Relaxed structures from a DFT study of the asymmetric 27.8° grain boundary (2 -8 7)/(-10 4 1) (Σ13) in L12 Al3Sc

They can include metastable forms and reference structures, such as a clean host or a free molecule. Learned potentials proposed many of the starting structures, and made any amorphous part.

A form of the boundary (252 Al and 84 Sc atoms), relaxed in r2SCAN:
336
Lattice="12.2598 0 0.0025 4.0866 14.7345 0.0095 2.1409 5.5897 32.426" pbc="T T T"
Al 6.13 0 0
Sc 8.858 0.942 0.187
Al 10.896 8.313 0.193
Al 11.579 1.889 0.384
Al 13.621 9.256 0.369
Sc 2.043 2.829 0.567
Al 4.089 10.2 0.565
Al 4.766 3.777 0.75
Al 6.812 11.144 0.751
Sc 7.494 4.723 0.943
Al 9.535 12.086 0.947
Al 10.212 5.674 1.143
Al 12.268 13.035 1.137
Sc 12.933 6.607 1.327
Al 14.988 13.978 1.334
Al 3.405 7.544 1.504
Al 5.457 14.925 1.531
Al 4.086 1.128 1.707
Sc 6.127 8.498 1.7
Al 6.82 2.072 1.888
Al 8.855 9.444 1.894
Al 9.536 3.02 2.105
Sc 11.577 10.393 2.094
Al 14.308 11.34 2.248
Al 12.264 3.961 2.284
Al 2.708 4.899 2.471
Sc 4.779 12.272 2.471
Al 5.441 5.857 2.636
Al 7.503 13.221 2.645
Al 8.165 6.807 2.844
Sc 10.231 14.17 2.826
Al 10.887 7.748 3.044
Al 12.958 15.109 3.062
Sc 11.584 1.328 3.234
Al 13.613 8.677 3.194
Al 2.049 2.262 3.442
Al 4.104 9.619 3.407
Sc 4.778 3.196 3.571
Al 6.81 10.558 3.592
Al 7.496 4.16 3.755
Al 9.553 11.528 3.796
Sc 10.215 5.115 3.991
Al 12.275 12.485 3.969
Al 12.928 6.039 4.169
Al 14.981 13.419 4.161
Sc 3.387 6.991 4.34
Al 5.484 14.37 4.374
Al 6.111 7.928 4.576
Al 8.197 15.27 4.563
Al 6.845 1.483 4.759
Sc 8.839 8.892 4.758
Al 9.554 2.468 5.017
Al 11.557 9.839 4.956
Sc 14.322 10.73 5.014
Al 12.284 3.396 5.126
Al 2.701 4.341 5.317
Al 4.772 11.672 5.315
Al 5.382 5.285 5.443
Sc 7.509 12.606 5.461
Al 8.146 6.261 5.667
Al 10.293 13.59 5.677
Al 10.844 7.215 5.947
Al 13.56 8.125 6.014
Sc 12.995 14.572 6.014
Al 15.71 15.485 6.025
Al 4.804 2.584 6.28
Sc 2.094 1.705 6.43
Al 4.058 9 6.387
Sc 7.398 3.67 6.541
Al 6.758 9.981 6.462
Al 9.502 10.995 6.715
Al 12.381 11.851 6.73
Al 10.138 4.53 6.816
Al 14.974 12.798 6.936
Sc 12.789 5.474 7.02
Al 3.351 6.349 7.198
Al 5.603 13.734 7.159
Al 8.414 14.402 7.44
Sc 6.095 7.176 7.46
Al 8.858 8.272 7.632
Al 10.932 15.788 7.658
Al 14.349 10.085 7.847
Al 12.095 2.752 7.915
Sc 11.579 9.408 7.855
Sc 4.68 11.297 8.18
Al 5.059 4.486 8.255
Al 10.744 12.886 8.388
Al 8.209 5.438 8.508
Al 7.492 12.023 8.463
Al 13.783 7.485 8.617
Al 4.37 1.829 8.722
Sc 15.876 14.734 8.67
Sc 9.283 2.629 8.791
Al 2.148 4.199 8.872
Al 6.76 9.35 9.053
Al 11.016 6.999 9.156
Al 13.154 14.652 9.32
Al 9.205 10.368 9.474
Sc 3.89 8.771 9.635
Al 5.883 16.257 9.552
Al 6.636 3.036 9.776
Sc 13.349 11.914 9.763
Al 11.332 4.476 9.864
Al 3.925 6.033 10.148
Al 5.759 13.426 10.077
Al 8.482 7.46 10.294
Sc 10.473 14.886 10.355
Al 13.385 9.139 10.566
Al 15.349 16.497 10.609
Sc 3.857 3.26 10.891
Al 5.653 10.713 10.857
Al 8.603 4.652 10.974
Al 10.667 12.033 10.981
Sc 13.346 6.207 11.059
Al 15.363 13.523 11.095
Al 5.9 7.658 11.257
Al 7.816 15.123 11.275
Sc 10.679 9.147 11.46
Al 12.634 16.571 11.463
Al 13.351 3.398 11.641
Al 15.362 10.754 11.618
Sc 7.886 12.256 11.728
Al 5.919 4.927 11.835
Al 10.609 6.359 11.995
Al 12.644 13.746 11.991
Al 3.147 7.901 12.245
Sc 5.133 15.294 12.214
Al 7.874 9.416 12.289
Al 9.941 16.794 12.444
Sc 10.624 3.565 12.636
Al 12.648 10.947 12.568
Al 3.128 5.096 12.838
Al 5.168 12.478 12.846
Sc 7.91 6.597 13.023
Al 9.894 13.92 12.962
Al 12.671 8.086 13.163
Al 14.683 15.452 13.183
Sc 5.162 9.605 13.406
Al 7.191 16.965 13.407
Al 9.902 11.087 13.52
Al 7.883 3.749 13.571
Al 12.661 5.27 13.735
Sc 14.69 12.626 13.738
Al 7.196 14.133 13.922
Al 5.185 6.774 13.955
Al 9.932 8.282 14.106
Sc 11.951 15.64 14.106
Al 14.692 9.799 14.296
Al 16.748 17.171 14.316
Sc 5.165 3.936 14.529
Al 7.213 11.311 14.478
Al 9.944 5.448 14.701
Al 11.953 12.802 14.654
Sc 2.447 6.971 14.883
Al 4.473 14.336 14.89
Al 7.214 8.489 15.075
Al 9.242 15.836 15.082
Sc 11.964 9.976 15.251
Al 14.009 17.344 15.266
Al 2.437 4.133 15.462
Al 4.478 11.501 15.459
Sc 9.246 12.995 15.641
Al 7.21 5.64 15.664
Al 11.973 7.151 15.845
Al 14.001 14.511 15.818
Al 4.488 8.663 16.043
Sc 6.521 16.032 16.028
Al 7.204 2.804 16.211
Al 9.247 10.172 16.211
Sc 11.973 4.312 16.395
Al 14.006 11.681 16.379
Al 4.493 5.833 16.604
Al 6.521 13.192 16.578
Sc 9.247 7.348 16.781
Al 11.284 14.704 16.758
Al 14.016 8.842 16.964
Al 16.056 16.21 16.96
Al 4.485 2.999 17.156
Sc 6.529 10.367 17.171
Al 9.252 4.507 17.34
Al 11.279 11.854 17.348
Al 14.021 6.007 17.532
Sc 16.047 13.373 17.539
Al 8.55 14.895 17.721
Al 6.541 7.541 17.768
Al 11.281 9.032 17.944
Sc 13.329 16.407 17.893
Al 1.745 3.173 18.106
Al 3.802 10.544 18.126
Sc 6.543 4.703 18.316
Al 8.561 12.062 18.317
Al 11.298 6.21 18.5
Al 13.309 13.569 18.467
Sc 3.804 7.718 18.684
Al 5.833 15.073 18.688
Al 8.592 9.256 18.902
Al 10.61 16.594 18.851
Al 11.302 3.378 19.015
Sc 13.331 10.738 19.016
Al 3.811 4.891 19.239
Al 5.823 12.257 19.259
Sc 10.584 13.746 19.399
Al 8.6 6.423 19.461
Al 13.325 7.865 19.577
Al 15.366 15.247 19.584
Sc 7.87 16.779 19.786
Al 5.846 9.397 19.854
Al 8.552 3.549 19.978
Al 10.62 10.928 20.133
Sc 13.361 5.049 20.208
Al 15.346 12.442 20.178
Al 5.85 6.598 20.431
Al 7.885 13.985 20.428
Al 12.575 15.416 20.588
Sc 10.607 8.088 20.694
Al 3.132 9.589 20.805
Al 5.143 16.945 20.782
Al 5.86 3.773 20.96
Sc 7.815 11.196 20.962
Al 10.677 5.22 21.147
Al 12.593 12.685 21.165
Al 3.13 6.82 21.327
Al 7.826 8.31 21.441
Sc 5.148 14.136 21.363
Al 9.891 15.691 21.448
Sc 14.636 17.083 21.531
Al 12.84 9.63 21.565
Al 3.145 3.846 21.813
Al 5.108 11.204 21.856
Sc 8.02 5.457 22.067
Al 10.012 12.884 22.128
Al 12.734 6.917 22.346
Al 14.569 14.31 22.275
Al 7.162 15.867 22.558
Al 11.858 17.307 22.646
Sc 5.145 8.429 22.66
Sc 14.604 11.572 22.788
Al 12.61 4.086 22.87
Al 9.289 9.975 22.949
Al 5.339 5.691 23.103
Al 7.477 13.345 23.266
Al 11.734 10.993 23.369
Al 16.345 16.144 23.55
Sc 9.21 17.714 23.632
Al 14.124 18.514 23.701
Sc 2.618 5.609 23.752
Al 4.71 12.858 23.805
Al 10.285 14.905 23.914
Al 7.75 7.457 24.035
Al 11.002 8.32 23.96
Sc 13.813 9.047 24.243
Al 13.434 15.857 24.167
Al 6.399 17.591 24.507
Al 4.145 10.258 24.575
Sc 6.914 10.936 24.567
Al 7.562 4.555 24.765
Al 9.636 12.072 24.79
Al 10.08 5.941 24.983
Sc 12.399 13.167 24.963
Al 15.142 13.995 25.224
Al 12.89 6.609 25.263
Sc 5.705 14.869 25.403
Al 3.52 7.545 25.486
Al 8.356 15.813 25.606
Al 6.113 8.493 25.693
Al 8.992 9.348 25.707
Sc 11.096 16.673 25.881
Al 11.736 10.362 25.96
Al 14.436 11.344 26.036
Sc 16.4 18.638 25.992
Al 13.69 17.76 26.143
Al 2.783 4.858 26.397
Sc 5.499 5.771 26.408
Al 4.933 12.218 26.408
Al 7.65 13.128 26.476
Al 8.2 6.754 26.746
Al 10.348 14.083 26.756
Sc 10.984 7.737 26.961
Al 13.112 15.058 26.979
Al 13.722 8.671 27.108
Al 15.793 16.002 27.105
Al 6.209 16.948 27.296
Sc 4.171 9.614 27.408
Al 8.94 17.875 27.405
Al 6.937 10.504 27.467
Sc 9.655 11.452 27.665
Al 11.649 18.86 27.663
Al 12.383 12.415 27.847
Al 10.296 5.073 27.859
Al 13.01 5.974 28.048
Sc 15.107 13.352 28.082
Al 3.513 6.924 28.262
Al 5.566 14.305 28.253
Sc 8.279 15.228 28.431
Al 6.219 7.858 28.454
Al 8.941 8.815 28.626
Al 10.998 16.183 28.667
Al 11.684 9.786 28.83
Sc 13.716 17.147 28.852
Al 14.39 10.725 29.015
Al 16.444 18.081 28.98
Al 4.881 11.667 29.229
Sc 6.909 19.015 29.189
Al 5.535 5.234 29.36
Al 7.607 12.595 29.378
Sc 8.263 6.173 29.596
Al 10.329 13.536 29.578
Al 10.99 7.123 29.778
Al 13.053 14.486 29.786
Sc 13.714 8.072 29.951
Al 15.786 15.445 29.951
Al 6.23 16.382 30.138
Al 4.186 9.003 30.174
Sc 6.917 9.951 30.328
Al 8.958 17.323 30.317
Al 9.639 10.899 30.529
Al 11.674 18.272 30.535
Sc 12.367 11.845 30.723
Al 14.408 19.216 30.715
Al 13.037 5.418 30.891
Al 15.089 12.799 30.918
Al 3.505 6.365 31.088
Sc 5.56 13.736 31.096
Al 6.226 7.309 31.285
Al 8.281 14.669 31.279
Al 8.959 8.257 31.476
Sc 11 15.621 31.479
Al 11.682 9.199 31.671
Al 13.728 16.566 31.673
Al 14.405 10.143 31.857
Sc 16.451 17.515 31.855
Al 6.915 18.455 32.038
Al 4.873 11.087 32.054
Al 7.598 12.031 32.23
Sc 9.636 19.402 32.235
Al 10.314 12.957 32.426

A form of the boundary (237 Al and 79 Sc atoms), relaxed in r2SCAN:
316
Lattice="12.2598 0 0.0077 4.0866 14.7345 0.0134 2.4876 -6.2569 30.6065" pbc="T T T"
Al 8.867 0.94 0.197
Al 10.906 8.311 0.163
Al 11.583 1.881 0.368
Sc 13.618 9.266 0.409
Al 2.029 2.834 0.55
Al 4.082 10.211 0.601
Al 4.764 3.785 0.744
Sc 6.809 11.152 0.751
Al 7.49 4.723 0.943
Al 9.542 12.086 0.976
Al 10.217 5.653 1.114
Sc 12.262 13.031 1.155
Al 12.968 6.597 1.304
Al 14.992 13.985 1.342
Sc 1.364 0.185 1.543
Al 3.394 7.552 1.555
Al 4.087 1.142 1.655
Al 6.126 8.511 1.72
Sc 6.823 2.089 1.877
Al 8.858 9.451 1.874
Al 9.545 2.999 2.081
Al 11.572 10.399 2.117
Sc 12.252 3.957 2.257
Al 14.311 11.347 2.332
Al 2.719 4.905 2.502
Al 4.775 12.275 2.497
Sc 5.444 5.852 2.661
Al 7.5 13.201 2.652
Al 8.175 6.807 2.832
Al 6.179 -0.58 2.95
Sc 10.944 7.718 2.918
Al 8.878 0.38 3.008
Al 13.629 8.687 3.25
Al 11.598 1.326 3.305
Al 1.993 2.291 3.411
Sc 4.087 9.651 3.47
Al 4.754 3.22 3.563
Al 6.833 10.573 3.578
Al 7.497 4.18 3.848
Al 10.206 5.081 3.942
Sc 9.532 11.503 3.85
Al 12.208 12.456 4.094
Al 13.001 6.002 4.228
Sc 15.018 13.409 4.202
Al 1.364 -0.48 4.42
Sc 4.018 0.594 4.381
Al 3.4 6.993 4.46
Al 6.089 7.894 4.532
Al 8.968 8.809 4.591
Al 6.811 1.516 4.669
Sc 9.463 2.477 4.94
Al 11.556 9.877 5.013
Al 12.217 3.402 5.211
Al 14.26 10.835 5.216
Al 7.493 12.681 5.425
Sc 2.797 4.289 5.513
Al 5.523 5.21 5.466
Al 10.968 7.001 5.638
Al 8.819 -0.334 5.697
Sc 8.213 6.367 5.731
Al 4.936 11.787 5.735
Al 1.992 1.525 6.095
Sc 13.497 8.233 6.066
Al 7.128 9.707 6.133
Al 11.301 0.884 6.301
Al 4.85 2.316 6.292
Al 4.212 9.121 6.31
Sc 6.016 -0.601 6.382
Al 7.672 3.857 6.851
Al 10.177 11.434 6.903
Al 14.871 12.916 7.106
Sc 12.767 5.505 7.242
Al 5.627 7.144 7.312
Al 3.465 -0.207 7.435
Al 7.981 1.297 7.512
Sc 9.996 8.699 7.482
Al 12.891 2.78 7.849
Al 14.684 10.192 7.852
Al 5.186 4.267 7.981
Sc 7.358 11.66 8.041
Al 12.182 13.08 8.048
Al 10.069 5.866 8.095
Al 14.964 7.133 8.195
Sc 12.959 -0.138 8.285
Sc 10.083 2.965 8.503
Al 5.385 1.379 8.643
Al 7.386 8.776 8.624
Al 12.146 10.301 8.554
Al 2.619 4.387 8.825
Al 4.584 11.765 8.766
Al 5.402 -1.419 9.067
Al 10.164 0.12 9.128
Sc 7.403 5.913 9.08
Al 12.219 7.567 9.096
Al 2.671 1.638 9.415
Sc 4.62 8.944 9.383
Al 7.371 3.11 9.633
Al 9.449 10.488 9.612
Al 12.104 4.66 9.807
Sc 14.183 12.05 9.858
Al 2.623 -1.206 10.027
Al 4.647 6.138 9.985
Sc 7.44 0.284 10.215
Al 9.446 7.655 10.164
Al 12.142 1.782 10.349
Al 14.174 9.168 10.38
Al 6.656 10.653 10.572
Sc 4.66 3.313 10.653
Al 9.423 4.806 10.732
Al 11.487 12.177 10.752
Al 12.158 -1.027 10.929
Sc 14.182 6.342 10.941
Al 6.678 7.825 11.147
Al 4.674 0.469 11.174
Al 9.449 1.997 11.291
Sc 11.465 9.345 11.33
Al 14.186 3.494 11.499
Al 16.225 10.859 11.505
Sc 4.659 -2.371 11.685
Al 6.707 5.002 11.712
Al 9.454 -0.824 11.895
Al 11.465 6.53 11.88
Sc 1.934 0.658 12.094
Al 3.961 8.037 12.076
Al 6.719 2.159 12.293
Al 8.737 9.533 12.268
Sc 11.477 3.693 12.44
Al 13.51 11.048 12.461
Al 1.929 -2.172 12.657
Al 3.963 5.206 12.662
Sc 8.743 6.704 12.841
Al 6.71 -0.666 12.853
Al 11.47 0.857 13.02
Al 13.508 8.22 13.028
Al 3.972 2.358 13.244
Sc 6.01 9.729 13.226
Al 8.752 3.867 13.402
Al 10.785 11.238 13.408
Sc 11.47 -1.979 13.599
Al 13.51 5.381 13.595
Al 3.984 -0.478 13.795
Al 6.014 6.897 13.791
Sc 8.753 1.041 13.986
Al 10.784 8.406 13.977
Al 13.514 2.556 14.163
Al 15.553 9.917 14.163
Sc 6.024 4.06 14.352
Al 8.063 11.424 14.352
Al 10.788 5.573 14.539
Al 8.75 -1.789 14.551
Al 13.515 -0.284 14.737
Sc 15.553 7.085 14.737
Al 6.026 1.224 14.931
Al 8.062 8.594 14.922
Al 10.788 2.743 15.11
Sc 12.83 10.113 15.109
Al 1.253 -3.117 15.305
Al 3.297 4.25 15.305
Sc 6.023 -1.613 15.5
Al 8.065 5.757 15.499
Al 10.791 -0.094 15.687
Al 12.827 7.276 15.678
Sc 3.3 1.415 15.873
Al 5.338 8.785 15.872
Al 8.065 2.927 16.07
Al 10.103 10.289 16.059
Al 10.79 -2.924 16.257
Sc 12.829 4.44 16.257
Al 3.3 -1.417 16.447
Al 5.339 5.944 16.447
Al 8.07 0.094 16.633
Sc 10.1 7.459 16.624
Al 12.839 1.603 16.819
Al 14.869 8.978 16.815
Al 5.343 3.119 17.014
Sc 7.383 10.479 17.011
Al 8.069 -2.738 17.202
Al 10.101 4.633 17.207
Sc 12.843 -1.228 17.384
Al 14.881 6.142 17.366
Al 5.345 0.28 17.582
Al 7.383 7.643 17.59
Sc 10.111 1.796 17.769
Al 12.143 9.166 17.757
Al 14.89 3.294 17.947
Al 16.924 10.672 17.952
Al 5.343 -2.548 18.149
Sc 7.376 4.807 18.17
Al 10.116 -1.033 18.341
Al 12.134 6.341 18.316
Al 14.892 0.463 18.533
Sc 16.919 7.842 18.516
Al 7.388 1.97 18.73
Al 9.399 9.324 18.714
Sc 10.107 -3.863 18.911
Al 12.146 3.498 18.898
Al 2.628 -2.359 19.104
Al 4.667 5.006 19.111
Sc 7.388 -0.845 19.28
Al 9.404 6.503 19.319
Al 14.179 8.031 19.435
Al 12.175 0.676 19.463
Sc 4.671 2.158 19.669
Al 6.695 9.527 19.681
Al 7.366 -3.677 19.857
Al 9.43 3.694 19.877
Al 12.197 -2.153 20.037
Sc 14.193 5.187 19.956
Al 4.679 -0.668 20.229
Al 6.711 6.718 20.26
Al 9.407 0.845 20.446
Sc 11.413 8.216 20.395
Al 14.206 2.362 20.625
Al 16.23 9.707 20.583
Sc 4.67 -3.55 20.752
Al 6.749 3.84 20.803
Al 9.404 -1.988 20.998
Al 11.482 5.39 20.977
Sc 14.233 -0.444 21.226
Al 16.182 6.862 21.194
Al 6.634 0.933 21.514
Sc 11.45 2.587 21.53
Al 8.689 8.38 21.482
Al 13.451 9.919 21.542
Al 14.27 -3.265 21.843
Al 16.234 4.114 21.784
Al 11.467 -0.276 21.986
Al 13.468 7.122 21.966
Al 6.707 -1.801 22.056
Sc 8.77 5.535 22.107
Sc 5.894 8.638 22.325
Al 3.889 1.367 22.415
Al 8.784 2.634 22.514
Al 6.671 -4.58 22.562
Sc 11.495 -3.16 22.568
Al 13.667 4.233 22.628
Al 4.169 -1.692 22.758
Al 5.962 5.72 22.761
Sc 8.857 -0.199 23.127
Al 10.872 7.203 23.098
Al 15.388 8.707 23.174
Al 13.226 1.356 23.297
Sc 6.086 2.995 23.368
Al 3.982 -4.416 23.504
Al 8.676 -2.934 23.706
Al 11.181 4.643 23.758
Sc 12.837 9.101 24.227
Al 14.641 -0.621 24.3
Al 14.003 6.184 24.317
Al 7.552 7.616 24.309
Al 11.725 -1.207 24.477
Sc 5.356 0.267 24.543
Al 16.861 6.975 24.514
Al 13.917 -3.287 24.874
Sc 10.641 2.133 24.878
Al 10.034 8.835 24.912
Al 7.885 1.499 24.972
Al 13.33 3.29 25.143
Sc 16.056 4.211 25.097
Al 11.36 -4.181 25.185
Al 4.593 -2.335 25.394
Al 6.636 5.098 25.399
Al 7.297 -1.377 25.596
Sc 9.39 6.023 25.669
Al 12.042 6.984 25.94
Al 9.885 -0.309 26.018
Al 12.764 0.607 26.078
Al 15.453 1.507 26.149
Sc 14.836 7.906 26.229
Al 17.489 8.98 26.19
Sc 3.835 -4.909 26.408
Al 5.852 2.498 26.382
Al 6.645 -3.956 26.515
Al 8.647 3.419 26.668
Sc 9.321 -3.003 26.759
Al 11.356 4.32 26.761
Al 12.02 -2.073 27.032
Al 14.099 5.28 27.047
Sc 14.766 -1.15 27.14
Al 16.86 6.209 27.199
Al 7.255 7.174 27.305
Al 5.224 -0.187 27.36
Al 9.975 8.12 27.602
Sc 7.909 0.782 27.692
Al 12.674 9.08 27.66
Al 10.678 1.693 27.777
Sc 13.409 2.648 27.949
Al 11.353 -4.701 27.957
Al 14.078 -3.775 28.113
Al 16.134 3.595 28.108
Al 4.542 -2.847 28.278
Sc 6.601 4.543 28.353
Al 7.282 -1.899 28.493
Al 9.308 5.501 28.529
Al 9.995 -0.951 28.735
Sc 12.03 6.411 28.733
Al 12.727 -0.011 28.89
Al 14.766 7.358 28.955
Al 15.459 0.949 29.054
Sc 17.489 8.315 29.066
Al 3.861 -5.485 29.268
Al 5.885 1.903 29.305
Sc 6.591 -4.531 29.455
Al 8.636 2.847 29.496
Al 9.311 -3.586 29.633
Al 11.363 3.777 29.667
Sc 12.044 -2.652 29.858
Al 14.089 4.716 29.865
Al 14.771 -1.71 30.008
Al 16.824 5.666 30.06
Sc 5.235 -0.766 30.201
Al 7.27 6.619 30.242
Al 7.947 0.189 30.446
Al 9.986 7.56 30.412
Al 8.617 -6.257 30.607
Sc 10.661 1.11 30.607
